Relaxed structures: amorphous Sb50Si10P8Te32

A learned potential made each cell by melting and quenching, and DFT then relaxed it at 0 K.

A cell of the glass, with its volume free (8 P, 50 Sb, 10 Si and 32 Te atoms), relaxed in r2SCAN+rVV10:
100
Lattice="14.7637 0 0 0 14.7637 0 0 0 14.7637" pbc="T T T"
Te 6.164 8.878 0.209
P 14.097 14.333 0.318
Sb 8.536 2.004 0.624
Si 11.467 9.14 0.588
Te 2.876 14.356 0.666
Sb 2.281 3.18 0.763
Te 10.553 6.76 0.849
Te 2.084 8.186 1.219
Sb 8.2 11.292 1.192
Sb 12.478 1.29 1.353
Sb 4.444 12.106 1.374
P 1.083 11.422 1.522
Si 14.416 8.068 1.604
Sb 4.784 1.809 1.676
Te 14.197 5.536 2.018
Si 12.069 12.083 2.133
Te 6.166 4.323 2.158
Si 0.21 13.429 2.153
Sb 3.48 5.232 2.506
Te 9.902 13.3 2.62
Te 10.465 3.718 2.699
P 11.571 9.948 2.694
Sb 5.429 8.697 2.97
Te 7.974 7.417 3.06
P 1.946 14.498 3.074
Te 0.814 1.931 3.325
P 13.472 9.044 3.447
Si 14.761 10.894 3.41
Te 7.176 0.335 3.462
P 13.495 12.762 3.757
Sb 5.344 13.052 3.977
Sb 7.119 10.731 4.142
Sb 12.563 4.783 4.331
Sb 8.403 3.555 4.681
Te 2.098 10.899 4.852
Sb 2.689 3.904 5.025
Sb 11.133 7.206 5.028
Sb 11.505 0.89 5.109
Sb 4.26 1.497 5.431
Sb 8.406 6.333 5.607
Te 0.674 6.84 5.551
Te 10.387 11.515 5.986
Te 4.85 5.622 6.216
Sb 0.726 13.769 6.266
Te 5.959 9.472 6.532
Te 13.98 1.461 6.601
Te 10.416 2.982 6.7
Si 10.615 13.877 6.825
Sb 6.043 3.193 6.986
Sb 1.579 9.111 7.055
Sb 13.56 10.148 7.05
Sb 5.057 11.985 7.333
Te 8.19 14.64 7.326
Sb 2.587 0.822 7.717
Te 11.551 6.535 7.724
Sb 14.376 5.836 7.977
Sb 2.03 3.639 8.458
Sb 9.519 10.575 8.526
Sb 14.299 12.446 8.584
Si 11.981 13.809 8.741
Si 13.274 1.021 9.102
Sb 7.407 12.533 9.113
Te 8.362 4.857 9.212
Te 3.298 11.093 9.299
Sb 4.862 0.388 9.544
Sb 12.249 8.942 9.468
Sb 4.691 3.276 9.566
Te 12.616 3.35 9.818
Sb 0.244 8.135 9.767
Sb 9.763 0.952 9.923
Si 10.77 12.352 10.162
Sb 6.131 6.268 10.319
Te 0.458 0.363 10.587
Te 7.159 8.913 10.904
Sb 7.764 2.702 10.994
Sb 0.786 3.291 11.112
Te 10.869 6.404 11.537
Te 12.512 11.11 11.477
Sb 8.884 13.543 11.558
Sb 3.447 7.859 11.721
Sb 4.987 11.797 11.668
Te 3.685 14.329 11.935
Te 0.909 6.55 12.05
Sb 11.713 1.382 12.292
Te 0.976 11.433 12.528
Te 3.39 3.667 12.834
Sb 6.871 5.287 12.944
Sb 9.744 3.355 13.036
Sb 8.661 7.632 13.076
Sb 3.279 10.152 13.581
Sb 12.599 5.85 13.791
Te 10.034 10.673 13.873
Sb 6.211 1.141 13.974
Sb 13.455 3.026 13.974
Sb 4.443 6.342 13.981
Sb 6.459 12.97 14.29
Sb 10.395 -0.001 14.524
P 13.51 8.915 14.46
Si 14.376 11.029 14.619
P 12.734 12.63 14.755

A cell of the glass, with its volume free (8 P, 50 Sb, 10 Si and 32 Te atoms), relaxed in r2SCAN+rVV10:
100
Lattice="14.7032 0 0 0 14.7032 0 0 0 14.7032" pbc="T T T"
Sb 0.058 14.201 0.127
Te 8.909 1.33 0.224
Sb 9.918 4.916 0.38
P 5.425 7.506 0.401
P 8.653 9.369 0.361
Te 2.733 2.757 0.709
Te 5.038 13.953 0.877
Te 3.636 10.486 1.404
Sb 10.725 14.246 1.502
Sb 12.454 5.609 1.603
Si 7.07 8.379 1.631
Sb 6.747 1.199 2.034
Te 0.775 6.544 2.132
Sb 14.692 9.3 2.082
Te 8.349 12.016 2.125
Te 11.987 8.305 2.212
Te 12.663 11.787 2.258
Te 12.724 1.461 2.457
Te 8.468 6.63 2.797
Sb 3.391 6.176 3.099
Sb 5.772 9.984 3.31
Sb 6.543 4.647 3.448
Sb 0.321 3.433 3.926
Te 1.302 12.942 3.895
Sb 10.302 10.922 3.982
Sb 4.493 13.246 3.968
Sb 7.503 13.938 4.062
Te 3.974 1.35 4.24
Sb 12.343 4.464 4.3
Te 8.657 3.11 4.572
Sb 13.5 14.434 4.571
Sb 4.174 8.196 4.965
Sb 10.444 13.633 5.011
Sb 1.21 10.296 5.246
Sb 2.32 4.86 5.465
Sb 12.762 7.047 5.641
Sb 5.905 6.04 5.942
Te 7.93 10.205 5.946
Sb 8.492 7.294 6.25
Sb 14.544 1.862 6.282
Te 0.797 7.064 6.426
Sb 13.2 10.215 6.501
Sb 2.5 0.621 6.558
Te 4.779 12.346 6.783
Sb 6.604 2.825 6.852
Sb 10.571 1.977 7.189
Sb 2.008 12.034 7.419
Sb 9.17 4.46 7.647
Te 13.499 12.877 7.697
Sb 10.492 13.11 7.864
Sb 8.088 0.546 8.041
Te 11.681 6.35 8.186
Sb 9.92 10.295 8.199
Te 3.869 2.406 8.324
Te 3.653 6.366 8.525
Te 5.711 9.342 8.67
Sb 14.07 8.807 9.012
Sb 7.883 7.439 9.087
Te 0.167 3.543 9.547
Te 11.876 1.565 9.579
Sb 6.061 5.153 9.638
Sb 1.932 10.166 9.599
Sb 5.147 14.668 9.617
Sb 7.648 11.501 9.875
Te 2.045 14.395 10.093
P 2.095 6.752 10.417
Te 9.044 4.418 10.546
Te 12.14 10.296 10.568
Sb 13.321 12.878 10.6
Sb 9 1.294 10.739
Sb 12.402 4.606 10.683
Si 1.112 12.205 11.067
Si 1.654 4.671 11.169
Si 5.693 8.945 11.157
P 3.521 3.5 11.636
P 5.581 6.715 11.633
Te 5.058 12.415 11.631
Te 9.491 13.06 11.559
Te 6.244 1.486 11.703
P 7.728 9.672 11.725
Si 3.411 7.205 12.163
Te 13.528 6.895 12.283
P 3.815 9.446 12.327
Sb 14.658 1.362 12.586
Sb 2.802 1.244 12.756
Si 0.65 5.355 13.121
Te 11.662 3.272 13.323
Sb 9.27 7.335 13.446
Sb 7.092 13.253 13.435
Si 6.746 6.509 13.575
Sb 1.63 12.096 13.627
Si 3.698 4.357 13.722
Si 7.16 10.55 13.729
Sb 12.154 13.768 13.665
Sb 14.577 9.802 13.889
P 2.573 6.31 14.032
Si 5.05 9.548 14.226
Te 6.211 4.152 14.295
Sb 11.948 10.932 14.334
Sb 14.447 3.407 14.638

A cell of the glass, with its volume free (8 P, 50 Sb, 10 Si and 32 Te atoms), relaxed in r2SCAN+rVV10:
100
Lattice="14.774 0 0 0 14.774 0 0 0 14.774" pbc="T T T"
Sb 9.369 11.712 0.152
Te 5.077 7.532 0.719
Te 12.502 0.781 0.766
Si 0.525 12.899 0.876
Te 4.788 1.24 1.016
Sb 5.316 4.031 1.066
Sb 9.22 8.953 1.083
Sb 2.432 8.073 1.348
Te 5.875 10.343 1.466
Sb 11.267 5.807 1.6
Sb 13.931 4.768 1.769
Sb 11.602 12.183 1.942
Sb 7.503 13.055 1.917
Si 14.463 14.677 2.112
P 1.186 1.583 2.185
P 1.867 11.821 2.345
Sb 8.104 4.348 2.399
P 3.601 13.174 2.385
Si 3.141 0.59 2.832
Sb 9.429 0.605 2.808
Sb 13.646 8.846 2.762
Te 3.276 4.753 2.902
Sb 10.917 9.712 3.336
Te 7.283 6.896 3.518
Te 7.223 1.877 3.881
P 0.4 2.531 4.014
Sb 14.612 6.43 3.998
P 13.913 13.896 4.152
Sb 3.007 8.411 4.313
Sb 5.281 10.102 4.266
Si 0.783 12.316 4.255
Te 11.411 2.756 4.414
Si 4.189 12.446 4.443
Sb 8.163 11.851 4.488
Si 2.453 3.108 4.737
Si 9.377 4.228 4.709
P 3.761 1.272 4.94
Te 10.204 13.762 5.012
Sb 4.985 6.299 5.117
Te 14.456 10.214 5.129
Si 0.087 0.752 5.39
Te 10.433 6.498 5.529
Te 6.137 13.657 5.501
P 2.386 12.574 5.837
Sb 12.929 5.158 6.031
Si 2.213 0.036 6.089
Sb 7.47 3.899 6.468
Te 2.185 4.638 6.641
Te 6.915 8.044 6.767
Te 13.315 1.422 7.279
Sb 11.267 10.019 7.254
Te 14.092 7.499 7.377
Sb 12.732 12.512 7.408
Sb 9.006 1.778 7.723
Sb 8.898 11.544 7.947
Sb 8.983 5.889 8.042
Te 2.882 8.048 8.08
Te 2.512 0.179 8.618
Te 10.799 3.721 8.785
Te 5.259 11.454 8.845
Sb 10.501 13.722 8.895
Sb 3.621 3.179 9.027
Sb 1.222 10.198 9.117
Sb 5.521 8.579 9.172
Te 5.556 5.397 9.435
Sb 10.744 8.412 9.564
Sb 14.68 0.587 9.654
Sb 6.922 1.515 9.753
Sb 13.169 6.89 9.919
Te 1.031 4.16 9.962
Sb 14.013 12.497 9.967
Sb 7.892 10.313 10.394
Sb 3.182 11.587 10.774
Sb 2.465 6.943 10.918
Sb 7.887 13.913 11.061
Sb 0.158 8.692 11.379
Te 11.186 1.55 11.532
Sb 8.18 3.417 11.516
Sb 11.567 12.917 11.484
Te 3.801 2.053 11.845
Te 10.538 10.187 11.784
Sb 5.802 4.88 12.246
Si 1.755 3.405 12.294
Sb 4.127 9.276 12.28
Sb 10.199 6.183 12.397
Sb 13.329 4.396 12.614
Te 5.727 13.414 12.826
Sb 13.988 0.473 13.076
Te 7.594 6.987 13.134
Sb 6.632 10.794 13.079
Sb 9.547 0.05 13.303
Te 2.373 5.521 13.632
P 0.175 2.743 13.714
Te 1.8 14.058 13.85
Te 7.7 2.116 13.968
Sb 10.94 3.954 14.179
Te 2.315 10.23 14.18
Sb 14.493 6.51 14.306
Sb 11.505 7.925 14.397
Te 13.528 11.354 14.733

A cell of the glass, with its volume free (8 P, 50 Sb, 10 Si and 32 Te atoms), relaxed in r2SCAN+rVV10:
100
Lattice="14.8985 0 0 0 14.8985 0 0 0 14.8985" pbc="T T T"
Sb 9.93 2.109 0.119
Sb 13.205 2.834 0.317
Te 5.108 10.286 0.629
P 13.451 11.098 0.697
Te 11.692 7.553 0.976
Si 11.398 12.034 1.029
Te 3.916 14.137 1.002
Te 6.151 3.453 1.073
Sb 2.301 4.28 1.119
Sb 1.316 8.147 1.222
Sb 3.86 6.768 1.253
Sb 9.636 5.676 1.623
Si 13.876 14.16 1.563
Te 7.43 7.446 1.706
Te 0.288 1.395 1.79
P 11.588 14.187 1.772
Si 13.505 6.002 1.933
Sb 7.771 1.371 1.996
Sb 6.094 12.576 2.002
Te 1.947 10.623 2.427
Te 9.724 10.817 2.465
Si 14.416 11.18 2.754
Te 12.361 3.959 2.865
P 14.487 13.268 3.558
Sb 2.825 14.435 3.619
Sb 0.195 7.123 3.682
Si 12.241 13.496 3.832
Sb 1.62 4.643 3.917
Sb 4.325 5.662 3.924
P 13.094 9.793 3.962
Te 8.654 2.946 4.198
Sb 4.925 1.432 4.291
Si 11.414 11.312 4.274
Sb 4.552 12.199 4.455
Te 8.465 13.82 4.654
Te 10.266 7.553 5.011
Sb 6.336 9.336 5.143
Te 12.072 0.517 5.463
Sb 7.609 6.781 5.532
Si 9.57 0.982 5.551
Te 3.993 7.844 5.698
Sb 5.986 14.215 6.008
Si 13.823 10.11 6.068
Sb 1.211 1.118 6.196
Te 1.402 10.386 6.184
Sb 3.45 2.981 6.302
Sb 13.215 6.253 6.373
P 10.802 11.307 6.431
P 12.862 11.964 6.908
Si 10.82 9.068 6.954
Sb 9.719 4.26 7.371
P 12.963 8.536 7.449
Sb 7.508 11.081 7.402
Te 0.96 6.093 7.478
Te 2.651 14.034 7.585
Te 9.309 1.525 8.014
Sb 14.408 2.253 8.238
Te 5.156 1.999 8.31
Sb 7.158 7.432 8.304
Sb 12.21 4.797 8.739
Sb 1.304 11.658 8.717
Te 5.127 11.228 8.861
Sb 9.197 9.284 8.987
Sb 0.808 8.323 9.214
Sb 13.333 11.197 9.349
Sb 3.729 8.184 9.42
Te 8.731 13.133 9.614
Te 8.364 5.157 9.688
Te 4.474 5.441 9.824
Sb 6.116 13.8 9.939
Sb 14.734 0.082 10.051
Sb 1.18 3.59 10.184
Sb 12.242 13.686 10.327
Sb 10.84 6.691 10.419
Sb 3.36 1.698 10.502
Te 11.323 2.635 11.161
Te 13.993 7.013 11.158
Sb 2.686 13.851 11.292
Te 7.243 1.894 11.611
Te 6.684 8.112 12.143
Sb 3.655 9.33 12.103
Sb 14.549 1.995 12.167
Te 0.955 10.596 12.208
Te 11.259 10.018 12.378
Sb 9.566 0.595 12.563
Sb 5.111 5.664 12.553
Te 5.152 13.151 12.596
Sb 11.452 4.968 12.735
Te 2.564 6.856 12.958
Sb 12.487 14.029 13.188
Sb 3.507 2.635 13.276
Sb 13.796 8.941 13.369
Sb 1.696 0.406 13.598
Si 10.766 12.126 13.709
Te 8.409 12.918 13.817
Sb 5.845 1.139 14.03
Sb 8.847 4.547 13.951
Sb 7.595 9.369 14.577
Sb 14.834 5.203 14.697
P 14.413 12.872 14.661

A cell of the glass, with its volume free (8 P, 50 Sb, 10 Si and 32 Te atoms), relaxed in r2SCAN+rVV10:
100
Lattice="14.8268 0 0 0 14.8268 0 0 0 14.8268" pbc="T T T"
Te 12.81 4.064 0.537
Sb 13.451 11.768 0.544
Sb 9.142 5.121 0.803
Sb 0.244 9.382 0.828
Sb 9.192 11.714 0.853
Sb 3.627 9.207 1.017
Sb 2.092 13.398 1.198
Sb 4.855 1.412 1.385
Sb 6.906 14.1 1.359
Sb 11.605 1.526 1.534
Te 8.913 2.15 1.467
Te 2.101 3.612 1.596
Te 6.383 9.714 1.734
Te 14.653 0.109 2.137
Sb 6.57 5.502 2.21
Sb 10.205 9.42 2.431
Te 3.275 7.116 2.876
Sb 10.326 13.356 2.936
Sb 13.982 4.867 3.04
Sb 12.364 11.245 3.14
Sb 5.829 12.125 3.232
Sb 14.696 7.913 3.273
Sb 6.535 2.851 3.412
Sb 3.538 14.705 3.398
Sb 12.013 6.891 3.688
Sb 1.595 2.024 3.893
Te 12.467 2.288 4.115
Te 2.185 11.119 4.153
Sb 7.861 6.844 4.49
Sb 8.48 11.65 4.526
Sb 9.76 4.686 4.616
Te 3.912 3.806 4.809
Sb 3.843 8.904 5.001
Sb 14.79 9.904 5.459
Sb 10.435 0.693 5.601
Sb 8.173 2.652 5.861
Te 0.866 5.724 6.163
Te 5.622 0.368 6.274
Te 12.778 13.257 6.322
Sb 13.028 6.79 6.391
Sb 5.77 6.524 6.464
Te 10.593 9.502 6.479
Te 8.701 13.215 6.929
Sb 1.843 8.254 6.998
Te 1.753 13.951 7.073
Te 14.496 2.035 7.168
Sb 10.907 4.995 7.214
Sb 4.155 2.597 7.33
Te 5.132 11.224 7.313
Si 10.861 11.819 7.293
Si 4.157 13.56 7.551
Sb 11.64 2.237 7.811
Sb 6.482 4.161 8.037
Te 6.977 8.345 8.273
Si 13.208 13.047 8.846
Sb 12.449 9.37 9.038
Sb 0.806 12.036 8.987
Sb 8.751 6.437 9.404
P 13.659 4.944 9.482
P 11.479 11.737 9.465
P 0.034 1.398 9.563
Te 3.644 6.247 9.617
Te 9.176 1.933 9.717
Si 5.394 11.591 9.838
Te 4.758 14.064 9.974
Si 13.058 0.171 10.161
P 14.71 6.745 10.17
Te 7.803 11.289 10.545
P 11.716 4.798 10.661
Sb 3.4 10.064 10.67
Si 14.273 3.203 10.787
Sb 5.234 4.202 10.826
Sb 10.358 8.373 10.838
Si 11.163 1.29 11.095
Sb 1.664 13.807 11.217
Si 1.774 6.145 11.267
Te 13.767 9.902 11.689
Sb 7.285 5.948 11.849
P 12.334 3.097 11.968
Sb 5.482 8.619 12
Sb 7.684 14.664 11.965
P 11.586 6.483 12.085
Si 13.636 7.42 12.055
Te 1.501 3.759 12.217
Te 13.879 14.049 12.392
P 1.974 7.785 12.782
Te 2.425 11.573 12.824
Sb 8.88 3.848 13
Te 10.285 14.711 13.08
Te 6.6 2.195 13.193
Sb 7.13 10.632 13.333
Te 11.186 11.099 13.68
Sb 5.772 13.189 13.692
Si 3.963 7.493 13.804
Te 2.879 0.426 13.994
Te 4.54 5.086 14.034
Sb 0.13 6.839 14.267
Te 8.63 7.742 14.305
Sb 0.41 2.01 14.756
Sb 11.327 8.425 14.788

A cell of the glass, with its volume free (8 P, 50 Sb, 10 Si and 32 Te atoms), relaxed in r2SCAN+rVV10:
100
Lattice="14.7029 0 0 0 14.7029 0 0 0 14.7029" pbc="T T T"
Sb 1.611 2.308 0.278
Si 12.647 13.967 0.418
Te 10.466 9.048 0.465
Te 5.234 10.751 0.614
Te 2.639 13.004 0.653
Sb 2.671 7.336 0.835
Si 13.099 3.836 0.974
Sb 5.656 1.42 1.055
P 13.563 12.012 1.055
Te 4.276 3.914 1.156
Sb 6.864 8.446 1.204
Sb 9.458 11.628 1.324
P 11.293 5.163 1.429
Si 12.998 6.717 1.451
P 0.051 5.242 1.677
Te 0.848 9.367 1.675
P 11.736 0.45 2.183
Si 11.861 11.827 2.485
Si 13.236 2.129 2.553
Te 0.898 1.242 2.776
Te 8.444 14.219 2.824
Sb 4.585 7.813 2.961
Te 4.348 0.095 3.263
Sb 7.723 5.932 3.326
Sb 6.316 12.462 3.421
Si 12.668 7.922 3.478
Si 11.267 4.77 3.658
Sb 5.012 5.018 3.724
Te 8.401 10.185 3.727
Sb 2.312 10.576 3.744
P 12.278 13.698 3.73
Si 14.564 4.849 3.92
Te 9.086 3.451 4.072
Si 12.496 10.257 4.083
P 12.87 3.381 4.45
P 11.003 6.815 4.654
P 14.367 6.99 4.7
Sb 14.581 11.681 4.941
Te 1.957 4.046 5.066
Sb 10.126 13.709 5.148
Sb 5.934 1.38 5.439
Sb 2.185 8.171 5.447
Sb 10.409 10.838 5.684
Sb 7.794 6.885 6.135
Si 12.695 6.713 6.171
Sb 6.889 13.376 6.167
Te 4.82 9.028 6.56
Te 14.328 0.344 6.916
Te 4.223 12.658 6.918
Sb 9.031 4.369 6.981
Sb 3.585 0.78 7.06
Sb 5.169 6.135 7.142
Sb 0.656 9.997 7.144
Te 12.765 8.858 7.549
Sb 11.618 0.481 7.838
Te 6.613 3.299 7.832
Te 12.549 4.806 7.762
Sb 2.36 4.171 8.036
Sb 7.903 10.363 8.211
Sb 11.8 12.317 8.289
Sb 1.102 6.718 8.38
Sb 9.701 8.126 8.617
Te 8.101 14.513 8.9
Sb 1.031 13.391 8.992
Sb 0.157 2.588 9.093
Sb 3.678 10.256 9.158
Sb 4.53 1.248 9.731
Sb 8.202 5.918 9.925
Sb 13.386 6.643 10.011
Sb 9.508 12.023 10.014
Sb 5.341 6.672 10.057
Sb 5.824 13.424 10.354
Te 6.164 9.822 10.454
Te 12.27 0.721 10.605
Te 10.23 3.634 10.586
Sb 2.5 7.926 10.588
Sb 13.45 12.792 10.647
Sb 1.823 0.874 10.712
Te 3.715 4.296 10.884
Te 10.985 9.406 10.878
Te 0.117 9.382 11.043
Te 2.98 12.212 11.295
Sb 14.571 4.37 11.46
Sb 8.685 1.139 12.029
Sb 8.799 7.67 12.224
Te 6.706 3.109 12.581
Sb 2.075 5.739 12.621
Sb 10.56 5.346 12.795
Te 6.844 13.685 12.966
Sb 12.601 2.991 13.227
Sb 3.78 9.155 13.495
Sb 1.52 10.995 13.491
Te 14.307 0.494 13.612
Te 10.804 13.157 13.575
Te 6.333 6.718 13.721
Sb 12.467 10.505 13.785
Sb 3.664 0.449 13.877
Te 13.677 7.633 13.894
Sb 8.407 4.316 14.503
Te 9.865 1.775 14.576
